Relaxed surfaces of NiIn (P6/mmm)

Miller indices refer to the conventional cell with roughly a = 5.2 Å, c = 4.3 Å. A slab's termination, or an adsorbate's site, needn't be the most stable one. Unless it was free, the lattice is the bulk crystal's, which may come from another functional.

A (0001) slab (6 In and 6 Ni atoms), relaxed in RPBE with the first 6 atoms held:
12
Lattice="5.3414 0 0 -2.6707 4.6257 0 0 0 20.9731" pbc="T T F"
In 0 0 5.648
Ni 2.671 0 5.988
Ni -1.335 2.313 5.988
Ni 1.335 2.313 5.988
In 2.671 1.542 8.131
In 0 3.084 8.131
Ni 2.671 0 10.345
Ni -1.335 2.313 10.345
Ni 1.335 2.313 10.345
In 0 0 10.43
In 2.671 1.542 12.634
In 0 3.084 12.634

A (0001) slab with H added as an adsorbate (1 H, 6 In and 6 Ni atoms), relaxed in RPBE with the first 6 atoms held:
13
Lattice="5.3414 0 0 -2.6707 4.6257 0 0 0 20.9731" pbc="T T F"
In 2.671 1.542 5.847
In 0 3.084 5.847
In 0 0 8.131
Ni 2.671 0 8.131
Ni -1.335 2.313 8.131
Ni 1.335 2.313 8.131
In 2.671 1.542 10.328
In 0 3.084 10.353
Ni -1.326 2.318 12.525
Ni 1.326 2.318 12.525
Ni 0 4.615 12.525
In 0 0 12.807
H 2.671 1.542 13.246

A (0001) slab with CO added as an adsorbate (1 C, 6 In, 6 Ni and 1 O atoms), relaxed in RPBE with the first 6 atoms held:
14
Lattice="5.3414 0 0 -2.6707 4.6257 0 0 0 20.9731" pbc="T T F"
In 2.671 1.542 5.847
In 0 3.084 5.847
In 0 0 8.131
Ni 2.671 0 8.131
Ni -1.335 2.313 8.131
Ni 1.335 2.313 8.131
In 2.671 1.542 10.32
In 0 3.084 10.346
Ni 2.671 0.01 12.581
Ni 1.345 2.308 12.581
Ni 3.997 2.307 12.581
In 0.001 0 12.687
C 2.672 1.543 13.812
O 2.67 1.541 15.008

A (0001) slab with CO added as an adsorbate (1 C, 6 In, 6 Ni and 1 O atoms), relaxed in RPBE with the first 6 atoms held:
14
Lattice="5.3414 0 0 -2.6707 4.6257 0 0 0 20.9731" pbc="T T F"
In 2.671 1.542 5.847
In 0 3.084 5.847
In 0 0 8.131
Ni 2.671 0 8.131
Ni -1.335 2.313 8.131
Ni 1.335 2.313 8.131
In 2.671 1.527 10.341
In 0 3.106 10.338
Ni -1.34 2.33 12.459
Ni 1.34 2.33 12.459
In 0 0.023 12.568
Ni 2.671 0.014 12.651
C 0 4.502 14.411
O 0 4.417 15.57
